Relaxed structures: amorphous Ge27Sb22Se51

A learned potential made each cell by melting and quenching, and DFT then relaxed it at 0 K.

A cell of the glass, with its volume free (Ge27Sb22Se51), relaxed in r2SCAN+rVV10:
100
Lattice="14.2511 0 0 0 14.2511 0 0 0 14.2511" pbc="T T T"
Se 6.119 7.071 0.045
Se 0.067 8.565 0.056
Se 2.072 1.484 0.363
Sb 12.395 4.986 0.448
Se 8.955 12.95 0.351
Sb 12.537 1.188 0.483
Ge 1.666 11.64 0.798
Ge 8.618 10.617 1.018
Ge 8.771 5.187 1.575
Se 10.681 6.669 1.634
Ge 14.022 6.768 1.572
Se 6.341 10.393 1.575
Se 2.081 5.933 1.736
Sb 11.804 12.927 1.816
Se 5.541 3.009 2.098
Se 9.657 2.999 2.071
Ge 5.772 12.675 2.257
Se 0.254 13.219 2.305
Sb 3.112 9.08 2.369
Sb 7.546 1.406 2.5
Se 10.081 10.03 2.737
Se 3.469 11.75 2.705
Sb 12.783 3.285 2.773
Sb 1.481 3.806 3.195
Se 7.801 5.852 3.605
Se 10.664 0.09 3.943
Ge 8.055 9.099 4.027
Se 1.068 9.429 3.973
Sb 13.115 7.287 4.169
Se 4.712 8.274 4.214
Ge 5.009 2.816 4.463
Sb 0.912 11.962 4.607
Se 11.875 5.017 4.737
Se 3.557 0.988 4.83
Ge 1.014 5.769 4.938
Ge 9.341 4.367 4.985
Se 0.112 1.375 5.142
Se 7.198 1.747 5.085
Se 8.012 11.296 5.308
Ge 3.328 6.695 5.413
Se 12.819 11.197 5.424
Ge 5.554 13.886 5.635
Ge 12.096 0.739 5.671
Sb 5.49 5.118 5.858
Ge 8.972 7.886 6.191
Se 8.93 5.632 7.029
Ge 6.692 10.475 7.044
Ge 12.698 12.99 6.992
Se 0.616 4.888 7.106
Se 4.433 11.362 7.121
Sb 10.953 2.415 7.332
Se 6.773 8.158 7.285
Se 3.026 7.795 7.545
Sb 0.923 1.482 7.614
Se 10.524 9.167 7.569
Sb 9.261 14.19 7.762
Sb 13.942 7.186 7.927
Se 0.731 13.047 7.899
Se 5.572 0.639 8.002
Se 4.741 4.159 8.141
Se 11.087 12.544 8.636
Ge 5.453 12.716 8.813
Se 12.993 1.984 8.93
Se 11.956 5.798 8.947
Ge 3.843 6.149 9.08
Se 7.479 11.506 9.101
Ge 10.779 7.777 9.439
Ge 8.874 0.915 10.223
Sb 8.473 3.655 10.229
Se 1.995 5.16 10.262
Se 8.753 7.176 10.462
Se 5.307 7.366 10.458
Ge 0.274 13.38 10.605
Sb 2.437 9.519 10.673
Se 3.432 1.948 10.839
Sb 0.358 7.358 10.781
Se 12.167 9.242 10.797
Se 4.331 12.228 10.863
Ge 2.625 13.99 11.34
Se 10.932 0.332 11.411
Se 7.02 0.441 11.595
Se 10.637 3.981 11.663
Se 0.648 11.15 11.666
Se 6.852 3.813 12.311
Sb 9.934 11.913 12.336
Se 14.085 3.437 12.368
Ge 9.973 6.442 12.438
Ge 6.476 12.408 12.393
Ge 4.322 6.989 12.655
Ge 0.217 1.143 12.806
Sb 2.148 5.158 12.935
Se 3.542 9.27 13.022
Sb 3.94 2.802 13.235
Se 8.802 9.521 13.179
Sb 10.07 1.847 13.365
Ge 7.842 5.625 13.542
Sb 11.742 8.778 13.467
Se 12.231 11.503 13.479
Ge 2.842 13.546 13.791
Se 5.235 13.762 14.206

A cell of the glass, with its volume free (Ge27Sb22Se51), relaxed in r2SCAN+rVV10:
100
Lattice="14.1614 0 0 0 14.1614 0 0 0 14.1614" pbc="T T T"
Ge 9.52 0.787 0.249
Se 13.881 4.569 0.448
Sb 6.625 8.217 0.402
Se 6.835 10.784 0.384
Ge 2.89 11.992 0.638
Se 10.295 11.828 0.654
Se 2.673 2.096 1.027
Se 9.124 3.165 1.125
Se 2.926 9.668 1.519
Se 7.813 13.89 1.744
Sb 13.213 1.296 1.826
Se 9.607 8.311 1.776
Sb 13.616 11.238 1.94
Sb 6.669 1.901 2.433
Ge 10.993 2.821 2.539
Sb 8.737 10.675 2.462
Sb 1.582 13.06 2.704
Se 6.617 5.411 2.84
Ge 5.085 8.784 2.766
Sb 11.716 13.155 2.927
Se 11.196 5.222 2.972
Sb 13.637 5.824 3.365
Se 4.6 0.345 3.465
Se 5.441 11.131 3.59
Sb 2.916 10.75 4.007
Se 0.346 3.458 4.061
Ge 4.647 4.542 4.102
Se 2.799 6.326 4.089
Se 10.36 1.671 4.545
Sb 11.747 8.792 4.593
Ge 3.322 2.123 4.654
Se 7.608 8.463 4.834
Se 10.453 10.957 4.84
Ge 7.343 6.174 4.948
Sb 7.841 2.133 5.187
Se 14.114 9.727 5.203
Se 13.031 13.739 5.334
Se 7.698 13.581 5.514
Ge 4.235 7.777 5.719
Ge 1.309 0.375 5.758
Ge 1.808 4.691 5.773
Se 9.15 4.879 5.793
Ge 5.059 13.687 5.93
Se 13.869 6.075 6.227
Se 5.473 5.496 6.313
Sb 12.612 3.75 6.446
Ge 13.707 11.694 6.465
Se 4.77 1.915 6.61
Se 10.974 7.751 6.84
Ge 8.904 9.171 6.944
Se 1.781 12.359 6.91
Se 5.548 10.283 7.542
Se 2.658 7.642 7.637
Sb 0.477 2.12 7.825
Ge 8.122 13.89 7.874
Ge 8.787 5.213 8.202
Se 12.128 11.352 8.168
Se 9.437 1.68 8.266
Se 8.051 7.408 8.651
Se 5.984 13.982 8.906
Se 13.083 0.46 9.03
Sb 11.343 4.955 9.031
Se 8.907 11.924 8.965
Sb 6.96 3.506 9.223
Ge 6.52 11.665 9.185
Sb 3.669 9.359 9.268
Se 13.807 8.551 9.598
Se 2.818 0.001 9.714
Sb 2.804 2.584 9.755
Sb 11.262 7.797 9.932
Ge 13.857 11.12 9.967
Se 5.111 5.337 10.067
Sb 10.8 0.78 10.369
Se 0.371 5.369 10.805
Sb 5.829 8.188 10.871
Ge 1.546 7.682 11.049
Se 5.881 10.986 11.333
Ge 0.542 2.711 11.444
Sb 11.044 3.458 11.468
Ge 8.337 3.329 11.551
Ge 1.514 0.19 11.722
Se 4.86 2.112 11.802
Se 12.136 11.467 11.8
Se 9.092 9.225 12.076
Se 8.185 1.012 12.208
Ge 5.049 4.453 12.305
Se 11.254 6.648 12.517
Ge 8.178 11.513 12.53
Se 1.571 11.973 12.667
Ge 13.574 6.188 12.86
Se 4.442 8.34 13.061
Se 7.241 4.769 13.17
Ge 3.387 0.79 13.314
Se 0.601 8.135 13.323
Se 12.927 0.526 13.498
Ge 1.71 3.556 13.538
Se 3.263 5.412 13.529
Ge 13.46 12.326 13.611
Sb 10.999 9.302 13.856
Se 4.816 13.228 14.148

A cell of the glass, with its volume free (Ge27Sb22Se51), relaxed in r2SCAN+rVV10:
100
Lattice="14.3038 0 0 0 14.3038 0 0 0 14.3038" pbc="T T T"
Ge 13.178 4.205 0.069
Se 13.388 6.565 0.339
Se 9.727 4.965 0.488
Se 11.518 11.286 0.595
Se 4.885 3.231 0.822
Se 3.226 8.759 1.09
Sb 11.062 7.054 1.324
Ge 9.056 10.536 1.318
Se 8.151 12.852 1.406
Se 6.633 6.84 1.498
Sb 3.569 0.245 1.824
Ge 11 13.4 2.018
Se 12.827 3.106 2.136
Sb 0.118 11.504 2.167
Se 13.597 13.942 2.216
Sb 6.689 2.561 2.586
Se 2.411 5.749 2.725
Ge 3.666 3.765 2.815
Se 2.105 2.039 3.147
Se 6.194 10.275 3.365
Sb 2.705 12.235 3.417
Se 5.642 0.353 3.476
Ge 5.993 7.905 3.498
Se 11.494 6.549 3.846
Se 9.589 3.47 3.974
Sb 13.463 4.805 4.022
Se 10.722 11.933 3.992
Sb 8.328 12.875 4.005
Ge 3.634 7.297 4.129
Se 5.437 4.027 4.372
Se 1.759 8.805 4.362
Ge 9.267 1.151 4.694
Se 7.519 6.973 5.01
Sb 0.899 13.496 5.239
Ge 11.543 3.352 5.348
Se 11.674 0.876 5.402
Se 13.042 10.073 5.636
Sb 4.687 10.748 5.611
Ge 8.55 9.147 5.699
Se 5.722 13.053 6.426
Se 3.877 6.833 6.474
Sb 2.77 0.888 6.606
Ge 1.766 7.99 6.621
Sb 7.627 1.564 6.751
Se 0.565 2.351 6.876
Se 0.106 6.249 6.87
Ge 0.126 11.504 6.91
Ge 12.261 8.076 7.027
Se 6.584 9.561 7.278
Sb 8.503 4.234 7.46
Se 9.551 7.7 7.571
Se 11.098 3.873 7.705
Se 9.372 12.356 7.711
Ge 12.027 1.12 7.954
Ge 7.09 11.815 8.013
Sb 1.623 4.407 8.197
Ge 9.52 0.463 8.263
Se 3.573 11.082 8.416
Se 13.063 12.881 8.453
Sb 1.312 9.807 8.62
Se 5.37 3.021 9.089
Sb 2.884 13.569 9.081
Se 12.664 8.88 9.362
Ge 5.606 0.166 9.647
Se 3.004 6.928 9.674
Ge 7.679 3.243 9.844
Sb 10.096 8.942 9.803
Se 14.036 4.882 9.96
Se 2.217 2.067 10.218
Ge 0.253 13.512 10.384
Se 8.797 1.186 10.496
Sb 6.31 11.915 10.51
Ge 5.126 5.858 10.716
Se 6.788 7.851 10.682
Se 10.734 12.427 11.014
Se 12.813 1.574 11.164
Se 10.458 6.717 11.163
Ge 0.346 3.058 11.306
Ge 4.25 3.037 11.381
Se 3.306 9.648 11.726
Sb 2.069 7.347 12.015
Se 5.308 0.825 12.086
Se 7.409 4.149 12.082
Se 14.047 11.149 12.103
Ge 3.759 13.166 12.146
Sb 8.479 12.635 12.308
Ge 6.076 9.671 12.383
Sb 8.286 6.643 12.55
Sb 10.99 3.599 12.857
Ge 12.18 12.512 12.925
Se 4.091 6.019 13.113
Se 8.623 10.087 13.145
Se 1.061 3.651 13.495
Se 1.69 14.116 13.566
Sb 13.046 0.653 13.844
Ge 3.141 10.591 13.926
Ge 1.072 11.868 14.009
Se 10.477 1.381 14.119
Ge 5.215 7.952 14.199
Se 4.946 12.1 14.181

A cell of the glass, with its volume free (Ge27Sb22Se51), relaxed in r2SCAN+rVV10:
100
Lattice="14.2201 0 0 0 14.2201 0 0 0 14.2201" pbc="T T T"
Sb 10.351 3.349 0.025
Sb 0.338 1.834 0.101
Se 3.608 7.013 0.104
Se 9.718 8.647 0.406
Se 5.592 2.074 0.517
Sb 0.457 4.721 0.485
Ge 5.761 11.849 0.553
Ge 8.02 0.586 0.799
Ge 12.03 5.256 0.885
Se 13.684 12.629 0.886
Se 10.009 12.704 0.986
Ge 12.213 1.891 1.362
Sb 7.673 5.306 1.396
Se 5.608 9.81 1.681
Ge 4.336 0.318 1.821
Se 1.946 10.224 1.932
Ge 0.159 8.735 2.319
Se 6.652 13.233 2.304
Ge 10.871 0.163 2.507
Sb 5.023 5.098 2.573
Ge 3.551 7.541 2.603
Se 9.044 1.777 2.758
Sb 0.856 1.229 2.913
Se 11.466 5.887 3.089
Se 1.145 6.738 3.135
Sb 9.14 7.127 3.067
Se 2.776 2.907 3.253
Se 13.053 2.869 3.495
Se 12.609 9.78 3.475
Ge 13.752 11.993 3.506
Se 9.318 10.747 3.97
Se 3.724 11.474 4.592
Se 6.419 8.747 4.723
Sb 11.452 13.183 4.765
Ge 6.305 4.706 4.902
Se 8.583 5.466 5.148
Ge 7.414 10.87 5.367
Sb 8.617 0.836 5.608
Se 6.404 2.358 5.578
Sb 3.947 9.06 5.563
Sb 5.616 12.855 5.65
Ge 3.422 2.762 5.714
Sb 12.627 1.386 5.894
Se 2.584 0.407 5.964
Se 12.98 6.602 5.993
Ge 10.306 9.584 6.057
Se 10.385 2.63 6.324
Sb 1.392 6.308 6.344
Se 0.841 9.662 6.422
Sb 0.418 12.198 6.599
Se 1.226 3.746 6.699
Se 5.096 5.611 6.799
Sb 8.279 7.75 6.828
Se 8.427 10.603 7.503
Ge 4.65 11.943 8.011
Ge 2.487 13.255 7.963
Se 7.999 0.098 8.075
Ge 12.053 6.596 8.15
Se 4.524 9.592 8.079
Sb 12.145 11.708 8.132
Se 12.167 0.119 8.542
Sb 6.301 4.087 8.591
Se 9.773 6.423 8.584
Ge 0.707 8.884 8.685
Se 4.382 2.185 8.769
Se 1.843 6.851 8.91
Ge 2.299 3.861 9.114
Se 12.86 4.56 9.065
Se 12.644 8.626 9.318
Sb 9.893 1.176 9.394
Se 0.607 2.175 9.744
Ge 1.929 0.287 10.085
Se 5.672 12.589 10.101
Se 5.455 5.933 10.209
Ge 10.102 11.495 10.327
Se 1.46 10.361 10.357
Ge 13.676 11.654 10.425
Se 8.505 9.582 10.701
Ge 3.929 1.429 11.093
Ge 6.53 10.717 11.341
Ge 12.507 4.923 11.372
Se 9.348 13.643 11.352
Se 7.269 2.855 11.531
Se 10.959 6.73 11.713
Se 0.433 13.449 11.662
Se 4.666 9.411 11.957
Se 11.775 2.784 12.099
Se 3.157 3.438 12.136
Se 0.408 5.453 12.196
Se 11.912 10.981 12.18
Sb 5.507 4.601 12.44
Sb 6.105 0.696 12.505
Se 7.56 11.609 13.276
Sb 11.749 13.358 13.324
Sb 7.873 7.145 13.393
Ge 11.616 7.336 13.919
Ge 5.514 8.393 13.957
Ge 0.87 10.9 13.988
Se 3.862 12.982 13.97
Se 13.802 8.46 14.17

A cell of the glass, with its volume free (Ge27Sb22Se51), relaxed in r2SCAN+rVV10:
100
Lattice="14.1189 0 0 0 14.1189 0 0 0 14.1189" pbc="T T T"
Sb 6.773 13.273 0.074
Ge 3.036 13.898 0.114
Se 5.739 7.242 0.677
Ge 13.437 7.805 0.82
Sb 7.949 10.6 0.756
Ge 9.769 13.782 1.107
Se 4.831 3.182 1.277
Se 10.067 7.755 1.342
Se 1.454 1.023 1.496
Ge 3.487 7.569 1.549
Sb 12.099 2.777 1.626
Se 4.762 13.352 1.753
Se 13.874 5.788 2.019
Sb 8.518 5.74 2.171
Ge 6.176 9.058 2.203
Se 8.29 1.605 2.324
Se 13.236 9.585 2.412
Se 3.903 9.799 2.444
Se 11.682 0.377 2.521
Sb 2.577 3.513 2.502
Se 9.349 11.806 2.576
Ge 10.648 4.394 3.215
Sb 5.78 1.792 3.347
Se 3.37 6.168 3.62
Sb 11.122 8.585 3.581
Sb 12.441 6.086 4.24
Se 2.405 12.644 4.229
Se 6.853 4.18 4.32
Se 6.852 8.106 4.361
Se 6.236 11.826 4.549
Sb 9.462 0.599 4.552
Se 12.611 11.891 4.583
Ge 5.528 6.138 4.679
Se 3.298 2.59 4.867
Se 13.938 1.277 5.138
Se 10.518 2.947 5.185
Sb 1.364 8.838 5.238
Ge 0.676 11.401 5.362
Ge 4.136 11.7 5.648
Se 1.045 5.132 5.997
Se 7.286 1.121 6.084
Ge 2.045 0.614 6.311
Se 9.985 6.24 6.289
Ge 12.793 13.563 6.258
Se 3.536 9.55 6.487
Se 9.536 10.05 6.621
Ge 6.882 12.925 6.642
Ge 8.693 4.183 6.695
Ge 13.52 3.126 6.983
Se 4.883 6.278 6.997
Ge 3.106 4.126 7.207
Se 10.782 14 7.303
Se 14.07 8.607 7.429
Se 0.518 12.566 7.505
Se 4.607 13.125 7.501
Sb 8.532 7.948 7.783
Ge 0.403 6.356 7.947
Se 6.376 9.959 8.008
Ge 8.365 11.459 8.242
Se 1.363 2.317 8.3
Ge 6.605 4.943 8.458
Sb 5.318 2.503 8.74
Se 12.421 5.719 8.825
Se 9.679 3.097 9.066
Sb 7.86 1.205 9.353
Sb 12.05 1.787 9.395
Se 2.308 5.963 9.398
Se 12.218 11.661 9.584
Se 10.178 8.364 9.905
Sb 5.159 8.668 9.923
Se 3.142 10.251 10.521
Se 2.231 13.417 10.538
Ge 0.542 1.028 10.575
Ge 12.884 4.161 10.601
Se 6.03 5.666 10.846
Sb 9.991 11.132 10.806
Ge 1.122 4.821 11.174
Ge 8.48 5.321 11.397
Se 13.94 8.235 11.352
Sb 5.116 3.029 11.577
Sb 13.744 10.917 11.55
Se 6.842 9.526 11.715
Se 2.019 2.652 11.787
Se 9.579 13.639 11.768
Ge 3.913 0.403 11.908
Ge 11.262 1.18 11.944
Se 7.386 1.814 11.864
Se 5.414 12.55 12.068
Sb 8.864 7.917 12.151
Se 11.751 4.955 12.567
Se 13.281 0.265 12.94
Ge 11.832 8.076 12.944
Sb 3.799 10.402 13.05
Se 2.154 5.628 13.169
Se 11.67 10.619 13.181
Ge 10.545 3.054 13.542
Sb 1.626 8.124 13.552
Ge 0.181 2.401 13.89
Sb 8.084 4.125 13.894
Se 1.818 11.797 14.057

A cell of the glass, with its volume free (Ge27Sb22Se51), relaxed in r2SCAN+rVV10:
100
Lattice="14.2175 0 0 0 14.2175 0 0 0 14.2175" pbc="T T T"
Sb 9.678 6.559 0.04
Sb 6.31 8.464 0.166
Sb 4.816 1.907 0.492
Se 2.202 1.556 0.714
Se 6.219 5.89 0.697
Se 5.873 12.134 0.908
Se 9.469 13.78 0.935
Ge 0.251 3.418 0.992
Se 2.851 7.513 1.214
Sb 13.803 12.313 1.373
Se 8.3 9.11 1.892
Se 2.642 10.984 2.172
Ge 4.487 6.226 2.262
Sb 7.095 13.969 2.259
Se 13.912 8.567 2.517
Se 12.277 5.025 2.567
Se 12.983 0.459 2.653
Ge 10.703 0.309 2.826
Ge 1.502 4.169 3.144
Sb 12.153 10.611 3.102
Se 3.939 4.12 3.17
Se 9.7 2.422 3.377
Se 8.535 5.585 3.495
Sb 2.279 8.782 3.545
Ge 7.625 7.745 3.723
Se 4.411 14.158 3.667
Ge 13.22 6.75 3.926
Se 5.248 7.596 4.111
Ge 3.069 12.189 4.142
Sb 7.866 11.919 4.203
Se 1.232 2.206 4.51
Se 10.292 12.848 4.511
Sb 11.643 3.54 4.673
Se 1.039 5.937 4.822
Se 1.022 13.153 5.096
Ge 13.569 11.383 5.28
Se 11.563 7.592 5.36
Ge 10.025 5.663 5.455
Se 6.747 2.228 5.556
Se 4.19 10.728 5.596
Ge 5.381 0.36 5.84
Se 8.182 8.766 5.778
Se 0.739 9.622 6.032
Sb 5.675 5.271 6.278
Sb 2.836 2.887 6.415
Se 6.949 12.871 6.479
Ge 8.08 6.568 6.814
Ge 2.276 11.437 7.088
Ge 8.453 1.091 7.222
Sb 11.657 11.378 7.211
Se 3.516 0.492 7.297
Se 3.96 6.954 7.426
Se 11.823 1.106 7.705
Se 0.912 3.179 8.106
Se 9.259 3.528 8.261
Sb 14.09 7.232 8.423
Se 11.967 5.726 8.592
Se 5.78 4.105 8.721
Ge 13.032 9.681 8.728
Se 8.161 7.248 9.037
Se 6.84 0.698 9.129
Se 2.52 9.6 9.053
Se 0.683 13.201 9.166
Sb 12.261 13.338 9.265
Ge 3.958 5.545 9.359
Ge 11.381 2.818 9.512
Ge 0.607 10.911 9.95
Ge 2.126 3.93 10.026
Ge 8.157 4.957 10.061
Se 8.717 11.43 10.083
Sb 4.884 9.168 10.198
Ge 6.67 12.744 10.315
Se 11.448 9.824 10.539
Ge 10.588 6.03 10.575
Sb 3.509 1.742 10.807
Sb 0.54 7.469 11.215
Se 4.315 6.881 11.306
Se 10.12 1.317 11.384
Ge 3.943 12.551 11.418
Sb 7.577 2.259 11.504
Ge 12.122 7.784 11.514
Sb 0.012 4.623 11.56
Se 13.64 1.495 12.187
Ge 0.072 11.433 12.313
Se 4.216 10.28 12.416
Ge 8.22 10.665 12.369
Se 4.816 3.282 12.496
Se 8.079 7.935 12.488
Se 7.368 13.955 12.493
Ge 1.618 0.997 12.619
Se 11.309 4.862 12.936
Se 1.926 12.85 13.102
Sb 12.167 12.856 13.215
Ge 5.131 13.699 13.426
Sb 10.55 2.372 13.767
Se 1.168 5.168 13.804
Se 11.674 8.278 13.928
Se 8.11 3.12 14.049
Se 0.349 9.843 13.969
Sb 10.421 10.681 14.069
